Relaxed point defects in CdAlSbSe (R3m)

Each is one defect in a periodic cell, named by the atoms that it adds and removes. Nearby atoms may have rearranged, and its site needn't be the most stable one. Unless it was free, the lattice is the bulk crystal's, which may come from another functional.

N in place of one Al atom (Al11Cd12NSb12Se12), loosely relaxed in r2SCAN:
48
Lattice="-8.6993 2.5113 -7.0821 -2.1748 -8.7895 -7.0821 -10.8742 1.2556 7.0821" pbc="T T T"
Al -10.935 -3.712 -10.736
Sb -8.776 -5.073 -9.94
Sb -13.181 -4.979 -9.936
Cd -12.93 -5.089 -7.182
Cd -8.88 -5.132 -7.183
Cd -4.395 -5.016 -7.075
Cd -10.853 -1.26 -7.089
Cd -6.539 -1.307 -7.076
Cd -15.185 -1.239 -7.058
Cd -21.7 -4.999 -7.044
Cd -17.406 -5.023 -7.039
Se -15.184 -6.254 -6.115
Se -10.921 -6.311 -6.079
Se -6.614 -6.244 -6.121
Se -13.026 -2.552 -6.102
Se -8.716 -2.61 -6.126
Se -17.38 -2.503 -6.074
Se -10.848 1.266 -6.114
Al -15.063 -6.215 -3.697
Al -6.703 -6.217 -3.706
Al -8.734 -2.702 -3.71
Al -17.457 -2.55 -3.664
Al -13.037 -2.601 -3.681
Al -4.299 -2.487 -3.666
Al -6.502 1.167 -3.654
Al -15.296 1.305 -3.684
Al -10.84 1.273 -3.685
N -10.873 -6.281 -3.201
Sb -8.724 -0.141 -2.855
Sb -15.249 -3.741 -2.775
Sb -6.479 -3.743 -2.772
Sb -2.079 -3.667 -2.795
Sb -17.389 -0.044 -2.777
Sb -13.03 0.01 -2.824
Sb -4.212 0.023 -2.791
Sb -9.017 -7.353 -2.738
Sb -10.877 -4.139 -2.736
Cd -8.691 0.127 -0.1
Cd -10.874 -3.773 0.042
Cd -13.011 0.02 -0.034
Cd -4.337 0.019 -0.004
Se -13.089 -4.987 1.01
Se -15.197 -1.245 0.993
Se -10.832 -1.235 0.969
Se -6.541 -1.222 0.977
Se -17.387 2.451 1.011
Al -10.735 -1.147 3.386
Sb -10.537 1.453 4.335

N in place of one Al atom (Al11Cd12NSb12Se12, charge -2), loosely relaxed in r2SCAN:
48
Lattice="-8.6993 2.5113 -7.0821 -2.1748 -8.7895 -7.0821 -10.8742 1.2556 7.0821" pbc="T T T"
Al -10.926 -3.83 -10.787
Sb -8.737 -5.084 -9.9
Sb -13.152 -5.012 -9.923
Cd -8.897 -5.063 -7.126
Cd -12.921 -4.981 -7.142
Cd -6.566 -1.312 -7.056
Cd -10.893 -1.249 -7.082
Cd -17.286 -5.011 -7.049
Se -6.575 -6.23 -6.16
Se -15.119 -6.286 -6.093
Se -8.748 -2.543 -6.052
Se -13.084 -2.447 -6.067
Se -10.846 1.286 -6.113
Se -10.935 -6.212 -5.985
Se -17.366 -2.465 -6.018
Al -6.636 -6.242 -3.751
Al -14.87 -6.34 -3.678
Al -4.37 -2.506 -3.667
Al -10.959 1.239 -3.657
Al -17.367 -2.627 -3.623
Al -8.815 -2.593 -3.603
Al -12.992 -2.377 -3.596
Al -6.471 1.171 -3.637
Al -15.812 1.764 -3.556
Sb -13.322 0.239 -2.882
Sb -10.913 -4.008 -2.83
Sb -15.123 -3.815 -2.802
Sb -2.237 -3.826 -2.796
Sb -6.542 -3.719 -2.754
Sb -8.735 -0.049 -2.816
Sb -4.164 -0.003 -2.793
Sb -17.469 -0.16 -2.738
Sb -9.031 -6.707 -2.592
Cd -10.811 -3.718 -0.098
Cd -13.002 0.009 -0.137
Cd -19.456 3.716 -0.069
Cd -15.191 -3.782 -0.029
Cd -4.387 -0.006 -0.001
Cd -8.734 0.228 -0.046
Cd -6.533 -3.606 0.07
Se -13.016 -5.057 0.962
Se -15.205 -1.264 0.989
Se -10.871 -1.253 0.974
Se -17.298 2.457 1.022
Se -6.63 -1.076 1.077
Al -10.907 -1.426 3.395
N -8.251 0.667 3.907
Sb -10.357 1.032 4.238

N in place of one Al atom (Al11Cd12NSb12Se12, charge -4), loosely relaxed in r2SCAN:
48
Lattice="-8.6993 2.5113 -7.0821 -2.1748 -8.7895 -7.0821 -10.8742 1.2556 7.0821" pbc="T T T"
Cd -10.754 -6.25 -13.916
Al -10.893 -3.782 -10.768
Sb -13.071 -5.017 -9.866
Sb -8.675 -5.012 -9.922
Cd -17.253 -4.976 -7.229
Cd -12.842 -5.077 -7.081
Cd -8.714 -5.013 -7.137
Cd -15.114 -1.27 -7.083
Cd -6.527 -1.288 -7.057
Cd -4.288 -5.059 -7.042
Cd -10.774 -1.312 -7.041
Se -10.745 -6.263 -6.061
Se -15.125 -6.217 -6.094
Se -17.365 -2.455 -6.147
Se -6.494 -6.262 -6.05
Se -8.656 -2.553 -5.958
Se -12.977 -2.529 -6.023
Se -10.84 1.221 -5.987
Al -14.691 -6.019 -3.685
Al -17.388 -2.502 -3.738
Al -6.615 -6.291 -3.589
Al -4.328 -2.418 -3.583
Al -10.805 1.221 -3.553
Al -6.453 1.193 -3.603
Al -15.095 1.355 -3.589
N -12.858 -6.095 -3.473
Al -12.85 -2.63 -3.53
Al -9.071 -2.775 -3.378
Sb -11.22 -4.756 -3.055
Sb -8.942 -7.401 -2.879
Sb -2.15 -3.789 -2.764
Sb -6.526 -3.726 -2.781
Sb -8.628 -0.119 -2.813
Sb -17.27 -0.031 -2.782
Sb -4.146 0.156 -2.845
Sb -15.238 -3.629 -2.735
Sb -12.968 -0.057 -2.727
Cd -10.603 -3.447 -0.651
Cd -4.266 0.017 -0.068
Cd -8.562 0.151 -0.053
Cd -12.953 0.045 0.058
Se -12.915 -4.936 0.992
Se -10.748 -1.218 1.008
Se -6.423 -1.25 1.032
Se -17.25 2.487 1.045
Se -15.157 -1.241 1.053
Al -10.765 -1.358 3.42
Sb -11.115 0.925 4.639

N in place of one Al atom (Al11Cd12NSb12Se12, charge -3, atomic moments summing to 0.5 μB), loosely relaxed in r2SCAN:
48
Lattice="-8.6993 2.5113 -7.0821 -2.1748 -8.7895 -7.0821 -10.8742 1.2556 7.0821" pbc="T T T"
Al -10.881 -3.794 -10.787
Sb -8.729 -5.091 -9.898
Sb -13.076 -4.99 -9.886
Cd -8.863 -5.068 -7.12
Cd -17.23 -4.996 -7.05
Cd -12.929 -5.024 -7.087
Cd -6.574 -1.258 -7.088
Cd -10.91 -1.245 -7.086
Se -6.549 -6.244 -6.134
Se -13.091 -2.458 -6.058
Se -8.748 -2.528 -6.062
Se -10.874 1.291 -6.103
Se -15.125 -6.284 -6.007
Se -10.893 -6.238 -5.985
Se -17.398 -2.45 -6.013
Al -6.573 -6.275 -3.709
Al -4.388 -2.481 -3.656
Al -6.55 1.176 -3.67
Al -10.977 1.274 -3.656
Al -17.373 -2.632 -3.618
Al -8.83 -2.581 -3.607
Al -13.01 -2.384 -3.578
Al -15.729 1.586 -3.609
Al -14.898 -6.432 -3.545
Sb -10.927 -3.985 -2.854
Sb -13.317 0.245 -2.859
Sb -15.145 -3.821 -2.799
Sb -2.233 -3.785 -2.802
Sb -6.547 -3.724 -2.782
Sb -17.527 -0.17 -2.762
Sb -8.783 -0.035 -2.816
Sb -4.278 0.022 -2.798
Sb -8.937 -6.722 -2.586
Cd -10.852 -3.708 -0.12
Cd -13.04 0.066 -0.099
Cd -15.192 -3.76 -0.031
Cd -6.549 -3.668 0.028
Cd -4.4 -0.007 -0.015
Cd -8.753 0.194 -0.03
Se -13.03 -5.061 0.961
Se -15.231 -1.24 0.993
Se -10.913 -1.242 0.973
Se -6.622 -1.147 1.028
Se -17.329 2.499 0.997
Al -10.929 -1.297 3.422
N -8 0.543 3.933
Sb -10.283 1.147 4.159
Cd -10.816 1.197 6.881

N in place of one Al atom (Al11Cd12NSb12Se12, charge -1, atomic moments summing to 0.4 μB), loosely relaxed in r2SCAN:
48
Lattice="-8.6993 2.5113 -7.0821 -2.1748 -8.7895 -7.0821 -10.8742 1.2556 7.0821" pbc="T T T"
Al -10.937 -3.847 -10.781
Sb -8.743 -5.09 -9.882
Sb -13.184 -5.005 -9.923
Cd -12.931 -5.001 -7.155
Cd -8.911 -5.07 -7.107
Cd -10.864 -1.246 -7.076
Cd -17.34 -4.92 -7.006
Cd -6.556 -1.318 -7.036
Se -15.156 -6.267 -6.131
Se -6.588 -6.214 -6.138
Se -13.067 -2.456 -6.083
Se -10.831 1.29 -6.126
Se -10.961 -6.206 -5.96
Se -8.737 -2.549 -6.041
Se -17.352 -2.419 -5.995
Al -14.847 -6.344 -3.721
Al -6.649 -6.187 -3.729
Al -4.34 -2.5 -3.67
Al -10.965 1.257 -3.676
Al -17.366 -2.661 -3.608
Al -8.774 -2.553 -3.598
Al -13.051 -2.397 -3.641
Al -6.445 1.177 -3.621
Al -15.879 1.659 -3.644
Sb -13.325 0.224 -2.904
Sb -10.861 -3.987 -2.801
Sb -15.118 -3.85 -2.783
Sb -2.241 -3.848 -2.785
Sb -8.737 -0.016 -2.817
Sb -4.125 -0.001 -2.791
Sb -6.519 -3.68 -2.737
Sb -17.497 -0.205 -2.719
Sb -9.123 -6.616 -2.597
Cd -10.826 -3.725 -0.06
Cd -13.03 0.015 -0.149
Cd -8.753 0.251 -0.052
Cd -15.193 -3.794 -0.002
Cd -4.348 0.027 0
Cd -19.422 3.7 -0.042
Cd -6.503 -3.596 0.079
Se -13.014 -5.077 0.966
Se -15.199 -1.272 0.989
Se -10.885 -1.248 0.954
Se -6.625 -1.054 1.046
Se -17.277 2.449 1.036
Al -10.921 -1.496 3.362
N -8.198 0.668 3.83
Sb -10.317 0.925 4.253

N in place of one Al atom (Al11Cd12NSb12Se12, charge +1, atomic moments summing to 0.6 μB), relaxed in r2SCAN:
48
Lattice="-8.6993 2.5113 -7.0821 -2.1748 -8.7895 -7.0821 -10.8742 1.2556 7.0821" pbc="T T T"
Al -10.932 -3.714 -10.731
Sb -8.793 -5.081 -9.904
Sb -13.166 -4.988 -9.902
Cd -12.91 -5.091 -7.141
Cd -8.886 -5.134 -7.136
Cd -4.409 -5.014 -7.067
Cd -10.843 -1.254 -7.087
Cd -6.546 -1.32 -7.067
Cd -21.678 -4.991 -7.016
Cd -17.409 -5.013 -7.004
Cd -15.17 -1.233 -7.044
Se -15.189 -6.257 -6.132
Se -6.613 -6.25 -6.104
Se -8.721 -2.606 -6.106
Se -17.374 -2.5 -6.072
Se -13.013 -2.549 -6.099
Se -10.834 1.276 -6.127
Se -10.915 -6.309 -5.968
Al -15.106 -6.192 -3.714
Al -6.661 -6.196 -3.696
Al -8.696 -2.674 -3.697
Al -17.481 -2.561 -3.656
Al -13.084 -2.584 -3.691
Al -4.294 -2.483 -3.669
Al -15.302 1.257 -3.692
Al -10.831 1.279 -3.698
Al -6.502 1.172 -3.649
N -10.877 -6.28 -2.96
Sb -8.991 -7.375 -2.753
Sb -10.883 -4.104 -2.753
Sb -15.269 -3.738 -2.768
Sb -6.464 -3.735 -2.752
Sb -2.086 -3.668 -2.789
Sb -17.396 -0.057 -2.767
Sb -8.724 -0.122 -2.822
Sb -13.016 0.016 -2.822
Sb -4.215 0.021 -2.785
Cd -8.683 0.141 -0.06
Cd -13.033 0.009 -0.036
Cd -4.33 0.026 -0.001
Cd -10.871 -3.784 0.081
Se -13.092 -4.986 1.007
Se -15.205 -1.249 0.993
Se -10.839 -1.237 0.951
Se -6.534 -1.216 0.98
Se -17.38 2.445 1.007
Al -10.738 -1.198 3.369
Sb -10.567 1.432 4.307

N in place of one Al atom (Al11Cd12NSb12Se12, charge +2), loosely relaxed in HSE06:
48
Lattice="-8.6993 2.5113 -7.0821 -2.1748 -8.7895 -7.0821 -10.8742 1.2556 7.0821" pbc="T T T"
Al -10.913 -3.72 -10.682
Sb -8.794 -5.079 -9.778
Sb -13.113 -5.012 -9.807
Cd -17.522 -4.968 -7.07
Cd -4.347 -5.012 -7.071
Cd -15.234 -1.265 -7.066
Cd -6.512 -1.262 -7.07
Cd -10.837 -1.201 -7.092
Cd -13.051 -5.015 -7.014
Cd -8.688 -5.016 -6.991
Se -15.28 -6.256 -6.175
Se -6.521 -6.289 -6.069
Se -13.024 -2.487 -6.117
Se -8.706 -2.504 -6.069
Se -10.778 1.305 -6.11
Se -17.409 -2.519 -6.035
Se -10.881 -6.286 -5.616
Al -15.161 -6.194 -3.759
Al -6.612 -6.218 -3.662
Al -13.115 -2.553 -3.719
Al -8.692 -2.62 -3.662
Al -4.315 -2.493 -3.673
Al -15.288 1.215 -3.718
Al -10.82 1.281 -3.678
N -10.883 -6.288 -3.61
Al -17.485 -2.563 -3.597
Al -6.497 1.197 -3.599
Sb -8.983 -7.409 -2.853
Sb -10.906 -4.086 -2.858
Sb -15.256 -3.753 -2.767
Sb -6.488 -3.747 -2.753
Sb -2.106 -3.669 -2.784
Sb -17.4 -0.039 -2.765
Sb -13.005 0.02 -2.818
Sb -4.226 0.006 -2.781
Sb -8.715 -0.064 -2.723
Cd -12.94 -7.476 -0.023
Cd -10.889 -3.91 0.008
Cd -13.05 -0.007 -0.039
Cd -4.279 0.002 -0.007
Cd -8.691 -0.014 0.071
Se -10.882 -1.327 0.909
Se -13.083 -5.021 1.045
Se -15.215 -1.254 0.986
Se -6.487 -1.25 0.965
Se -17.408 2.479 1.046
Al -10.766 -1.248 3.324
Sb -10.599 1.412 4.17

N in place of one Al atom (Al11Cd12NSb12Se12, charge +1, atomic moments summing to 0.6 μB), relaxed in HSE06:
48
Lattice="-8.6993 2.5113 -7.0821 -2.1748 -8.7895 -7.0821 -10.8742 1.2556 7.0821" pbc="T T T"
Al -10.932 -3.72 -10.729
Sb -8.786 -5.077 -9.907
Sb -13.165 -4.991 -9.904
Cd -12.913 -5.086 -7.141
Cd -8.877 -5.129 -7.136
Cd -4.406 -5.016 -7.065
Cd -10.841 -1.251 -7.087
Cd -6.544 -1.315 -7.065
Cd -21.68 -4.989 -7.011
Cd -17.413 -5.009 -7.003
Cd -15.172 -1.231 -7.048
Se -15.192 -6.258 -6.132
Se -6.607 -6.255 -6.103
Se -8.718 -2.599 -6.105
Se -17.373 -2.499 -6.07
Se -13.016 -2.543 -6.101
Se -10.836 1.275 -6.125
Se -10.913 -6.306 -5.977
Al -15.112 -6.193 -3.713
Al -6.655 -6.197 -3.693
Al -8.691 -2.67 -3.694
Al -17.476 -2.56 -3.651
Al -13.085 -2.585 -3.691
Al -4.296 -2.485 -3.666
Al -15.302 1.256 -3.692
Al -10.836 1.275 -3.691
Al -6.509 1.177 -3.647
N -10.877 -6.281 -2.961
Sb -8.995 -7.373 -2.751
Sb -15.265 -3.74 -2.768
Sb -6.467 -3.737 -2.755
Sb -2.089 -3.673 -2.793
Sb -17.394 -0.054 -2.768
Sb -8.726 -0.12 -2.824
Sb -13.023 0.012 -2.825
Sb -4.222 0.021 -2.793
Sb -10.88 -4.109 -2.75
Cd -8.682 0.142 -0.061
Cd -13.035 0.007 -0.034
Cd -4.326 0.023 -0.005
Cd -10.868 -3.789 0.082
Se -13.089 -4.987 1.006
Se -15.208 -1.25 0.992
Se -10.84 -1.24 0.95
Se -6.532 -1.217 0.98
Se -17.383 2.452 1.006
Al -10.742 -1.206 3.37
Sb -10.564 1.433 4.309

N in place of one Al atom (Al11Cd12NSb12Se12), loosely relaxed in HSE06:
48
Lattice="-8.6993 2.5113 -7.0821 -2.1748 -8.7895 -7.0821 -10.8742 1.2556 7.0821" pbc="T T T"
Al -10.935 -3.712 -10.737
Sb -8.769 -5.067 -9.953
Sb -13.187 -4.979 -9.95
Cd -12.921 -5.095 -7.194
Cd -8.881 -5.133 -7.195
Cd -4.395 -5.02 -7.074
Cd -10.851 -1.261 -7.092
Cd -6.542 -1.302 -7.072
Cd -15.181 -1.237 -7.06
Cd -21.699 -4.996 -7.041
Cd -17.397 -5.02 -7.036
Se -15.178 -6.256 -6.118
Se -10.914 -6.308 -6.091
Se -6.615 -6.247 -6.126
Se -13.023 -2.557 -6.108
Se -8.716 -2.612 -6.132
Se -17.373 -2.5 -6.076
Se -10.85 1.264 -6.121
Al -15.056 -6.216 -3.698
Al -6.712 -6.214 -3.709
Al -8.732 -2.708 -3.714
Al -13.04 -2.613 -3.685
Al -17.449 -2.543 -3.665
Al -4.3 -2.487 -3.663
Al -6.504 1.17 -3.655
Al -15.307 1.309 -3.688
Al -10.852 1.266 -3.688
N -10.876 -6.28 -3.045
Sb -8.729 -0.146 -2.869
Sb -15.25 -3.746 -2.779
Sb -6.479 -3.744 -2.777
Sb -2.08 -3.663 -2.799
Sb -17.391 -0.039 -2.776
Sb -13.039 0.004 -2.826
Sb -4.209 0.024 -2.798
Sb -9.04 -7.344 -2.733
Sb -10.875 -4.158 -2.733
Cd -8.694 0.138 -0.115
Cd -10.866 -3.769 0.045
Cd -13.017 0.016 -0.031
Cd -4.338 0.017 -0.009
Se -13.084 -4.985 1.008
Se -15.204 -1.25 0.991
Se -10.83 -1.23 0.965
Se -6.546 -1.219 0.971
Se -17.385 2.458 1.008
Al -10.733 -1.146 3.385
Sb -10.516 1.46 4.341

N in place of one Al atom (Al11Cd12NSb12Se12, charge -1, atomic moments summing to 0.4 μB), relaxed in HSE06:
48
Lattice="-8.6993 2.5113 -7.0821 -2.1748 -8.7895 -7.0821 -10.8742 1.2556 7.0821" pbc="T T T"
Al -10.938 -3.852 -10.784
Sb -8.736 -5.085 -9.887
Sb -13.189 -5.004 -9.934
Cd -12.939 -4.997 -7.162
Cd -8.909 -5.066 -7.106
Cd -10.867 -1.247 -7.07
Cd -17.34 -4.922 -7.02
Cd -6.549 -1.321 -7.034
Se -15.158 -6.267 -6.129
Se -6.591 -6.212 -6.137
Se -13.066 -2.46 -6.075
Se -10.833 1.29 -6.125
Se -10.966 -6.197 -5.969
Se -8.734 -2.543 -6.045
Se -17.35 -2.43 -6.004
Al -14.852 -6.342 -3.719
Al -6.663 -6.189 -3.724
Al -4.343 -2.506 -3.66
Al -10.975 1.253 -3.672
Al -17.358 -2.664 -3.612
Al -8.77 -2.543 -3.598
Al -13.026 -2.402 -3.63
Al -6.445 1.181 -3.619
Al -15.901 1.669 -3.646
Sb -13.331 0.217 -2.907
Sb -10.846 -3.989 -2.806
Sb -2.241 -3.855 -2.782
Sb -15.104 -3.848 -2.789
Sb -8.734 -0.007 -2.825
Sb -4.127 -0.001 -2.791
Sb -6.53 -3.688 -2.735
Sb -17.494 -0.205 -2.721
Sb -9.147 -6.596 -2.603
Cd -10.823 -3.726 -0.058
Cd -13.029 0.014 -0.146
Cd -8.75 0.253 -0.055
Cd -15.194 -3.796 -0.006
Cd -4.347 0.031 0.004
Cd -19.414 3.697 -0.034
Cd -6.502 -3.601 0.08
Se -13.014 -5.078 0.957
Se -15.196 -1.276 0.993
Se -10.883 -1.253 0.962
Se -6.628 -1.057 1.046
Se -17.272 2.446 1.034
Al -10.92 -1.502 3.373
N -8.201 0.684 3.84
Sb -10.304 0.916 4.257

N in place of one Al atom (Al11Cd12NSb12Se12, charge -2), relaxed in HSE06:
48
Lattice="-8.6993 2.5113 -7.0821 -2.1748 -8.7895 -7.0821 -10.8742 1.2556 7.0821" pbc="T T T"
Al -10.928 -3.833 -10.784
Sb -8.731 -5.078 -9.904
Sb -13.155 -5.008 -9.929
Cd -8.896 -5.061 -7.124
Cd -17.283 -5.014 -7.05
Cd -12.925 -4.976 -7.147
Cd -10.896 -1.25 -7.078
Cd -6.563 -1.314 -7.056
Se -6.579 -6.23 -6.159
Se -15.118 -6.287 -6.091
Se -8.749 -2.541 -6.055
Se -13.087 -2.445 -6.06
Se -10.847 1.287 -6.112
Se -10.94 -6.207 -5.995
Se -17.367 -2.47 -6.025
Al -14.864 -6.334 -3.676
Al -6.647 -6.244 -3.747
Al -4.374 -2.51 -3.659
Al -10.965 1.24 -3.652
Al -17.362 -2.626 -3.626
Al -8.825 -2.587 -3.599
Al -12.973 -2.374 -3.583
Al -6.465 1.177 -3.63
Al -15.823 1.775 -3.554
Sb -13.329 0.236 -2.89
Sb -10.914 -4.017 -2.845
Sb -15.111 -3.81 -2.807
Sb -2.238 -3.83 -2.794
Sb -6.557 -3.723 -2.759
Sb -8.73 -0.041 -2.827
Sb -4.157 -0.004 -2.794
Sb -17.462 -0.157 -2.741
Sb -9.039 -6.707 -2.586
Cd -10.814 -3.719 -0.107
Cd -13.003 0.009 -0.138
Cd -8.732 0.227 -0.051
Cd -19.446 3.713 -0.056
Cd -15.192 -3.784 -0.029
Cd -4.386 -0.003 0.002
Cd -6.535 -3.611 0.066
Se -13.017 -5.059 0.959
Se -15.204 -1.267 0.992
Se -10.872 -1.257 0.976
Se -17.293 2.454 1.026
Se -6.629 -1.08 1.077
Al -10.904 -1.434 3.401
N -8.254 0.682 3.904
Sb -10.348 1.019 4.246

N in place of one Al atom (Al11Cd12NSb12Se12, charge -4), loosely relaxed in HSE06:
48
Lattice="-8.6993 2.5113 -7.0821 -2.1748 -8.7895 -7.0821 -10.8742 1.2556 7.0821" pbc="T T T"
Cd -10.755 -6.249 -13.924
Al -10.887 -3.778 -10.755
Sb -13.064 -5.017 -9.868
Sb -8.665 -5.017 -9.925
Cd -17.255 -4.982 -7.229
Cd -12.837 -5.081 -7.082
Cd -8.716 -5.014 -7.137
Cd -15.114 -1.267 -7.083
Cd -6.528 -1.288 -7.055
Cd -4.292 -5.057 -7.043
Cd -10.776 -1.311 -7.039
Se -10.74 -6.263 -6.061
Se -6.498 -6.263 -6.052
Se -15.123 -6.218 -6.093
Se -17.361 -2.461 -6.148
Se -8.657 -2.553 -5.965
Se -12.98 -2.531 -6.027
Se -10.841 1.223 -5.998
Al -14.691 -6.016 -3.681
Al -17.387 -2.494 -3.733
Al -6.607 -6.298 -3.587
Al -4.333 -2.42 -3.582
Al -10.807 1.22 -3.561
Al -6.454 1.189 -3.6
Al -15.089 1.354 -3.581
N -12.86 -6.087 -3.468
Al -12.859 -2.633 -3.53
Al -9.064 -2.771 -3.378
Sb -11.232 -4.749 -3.055
Sb -8.922 -7.407 -2.882
Sb -2.146 -3.776 -2.763
Sb -6.525 -3.733 -2.783
Sb -8.631 -0.115 -2.814
Sb -17.268 -0.022 -2.779
Sb -4.152 0.148 -2.838
Sb -15.242 -3.627 -2.737
Sb -12.965 -0.065 -2.727
Cd -10.595 -3.46 -0.65
Cd -4.271 0.017 -0.066
Cd -8.56 0.154 -0.052
Cd -12.953 0.044 0.06
Se -12.932 -4.944 1.001
Se -6.428 -1.251 1.037
Se -15.159 -1.242 1.05
Se -10.749 -1.222 1
Se -17.256 2.488 1.044
Al -10.764 -1.346 3.418
Sb -11.111 0.942 4.631

N in place of one Al atom (Al11Cd12NSb12Se12, charge -3, atomic moments summing to 0.5 μB), loosely relaxed in HSE06:
48
Lattice="-8.6993 2.5113 -7.0821 -2.1748 -8.7895 -7.0821 -10.8742 1.2556 7.0821" pbc="T T T"
Al -10.885 -3.798 -10.785
Sb -8.722 -5.086 -9.903
Sb -13.083 -4.987 -9.894
Cd -8.862 -5.065 -7.118
Cd -17.234 -4.995 -7.05
Cd -12.933 -5.025 -7.093
Cd -6.568 -1.261 -7.085
Cd -10.91 -1.248 -7.083
Se -6.552 -6.24 -6.135
Se -13.092 -2.463 -6.055
Se -8.747 -2.527 -6.062
Se -10.878 1.291 -6.106
Se -15.13 -6.286 -6.011
Se -10.898 -6.228 -5.987
Se -17.393 -2.453 -6.019
Al -6.588 -6.278 -3.704
Al -6.547 1.181 -3.666
Al -10.979 1.275 -3.654
Al -17.37 -2.628 -3.619
Al -8.84 -2.574 -3.602
Al -4.393 -2.49 -3.645
Al -13 -2.387 -3.57
Al -15.723 1.584 -3.61
Al -14.904 -6.434 -3.548
Sb -10.933 -3.99 -2.868
Sb -13.315 0.238 -2.862
Sb -15.14 -3.824 -2.807
Sb -2.23 -3.789 -2.801
Sb -6.565 -3.733 -2.783
Sb -17.525 -0.162 -2.763
Sb -8.778 -0.026 -2.82
Sb -4.278 0.019 -2.802
Sb -8.948 -6.727 -2.586
Cd -10.848 -3.71 -0.125
Cd -13.032 0.058 -0.094
Cd -15.192 -3.764 -0.033
Cd -6.544 -3.672 0.025
Cd -4.399 0 -0.014
Cd -8.749 0.198 -0.03
Se -13.03 -5.062 0.958
Se -15.227 -1.245 0.999
Se -10.905 -1.244 0.982
Se -6.62 -1.151 1.02
Se -17.33 2.496 0.995
Al -10.925 -1.284 3.438
N -7.983 0.537 3.942
Sb -10.29 1.172 4.157
Cd -10.811 1.2 6.887
